Orthorhombic Li2SnSSe2 from first principles

Li2SnSSe2 was modelled from Cu2GeSSe2 (Imm2; itself a constructed crystal) by replacing Cu by Li, then replacing Ge by Sn.

Method
HSE06: hybrid DFT (our DFT code), gave the structure
r2SCAN: meta-GGA DFT (our DFT code), relaxed for itself
PET-OMat-S: machine-learned potential, relaxed for itself
TPSS: meta-GGA DFT (VASP), at the HSE06 geometry

Computing times, on virtual CPUs of a shared Intel Xeon server
Method | k-points | One run
HSE06 (our DFT code) | 4×4×4 | 3.2 min on 1 CPU
r2SCAN (our DFT code) | 7×7×7 | 3.1 min on 1 CPU
TPSS (VASP) | 7×7×7 | not given
MS0 (VASP) | 7×7×7 | not given
LC-ωPBE (our DFT code) | 4×4×4 | 4.5 min on 1 CPU
PET-OMat-S | n/a | under 1 s on 1 CPU
One run is the wall time to compute the 6-atom cell from scratch, at fixed geometry with those k-points, plus any analysis of its bands, orbitals and charges, which differs between methods. Semilocal runs correct the energies, forces and stresses of HSE06 (our DFT code) and LC-ωPBE (our DFT code) for a coarse k-mesh, and a single run's time leaves them out.

The formation energy's elemental references include the S8 molecule. The HSE06 k-mesh is coarse, which can put its gap about 0.05 eV off.

Structure
The crystal is orthorhombic, Imm2 (No. 44), with a = 3.995 Å, b = 12.368 Å, c = 5.897 Å. Its sites are S 2b (0, 1/2, 0.257); Li 4d (0, 0.3387, 0.997); Sn 2a (0, 0, 0.016); Se 4d (0, 0.1687, 0.241). Li has 1 S at 2.52 and 3 Se at 2.50 to 2.55 Å; Sn has 2 S at 2.52 and 2 Se at 2.47 Å.

Properties
Property | Method and value
Band gap (eV) | HSE06 gives 1.69, r2SCAN gives 1.13, TPSS gives 0.96
Formation energy (eV/atom) | HSE06 gives −0.933, r2SCAN gives −0.974, PET-OMat-S gives −0.844
Volume per atom (Å³) | HSE06 gives 24.28, r2SCAN gives 24.30, PET-OMat-S gives 24.86
Bulk modulus (GPa) | PET-OMat-S gives 29
Harmonic-mean electron mass (m_e) | TPSS gives 0.310
Harmonic-mean hole mass (m_e) | r2SCAN gives 0.95, TPSS gives 0.93
Shear modulus (GPa) | PET-OMat-S gives 13

In HSE06 the gap is indirect. LC-ωPBE typically makes a semiconductor's gap 4.5 eV too wide. The hybrid LC-ωPBE in our DFT code disagrees on the band gap, giving 6.61 eV.

Stability
At 0 K, HSE06 finds no imaginary vibration at the zone centre.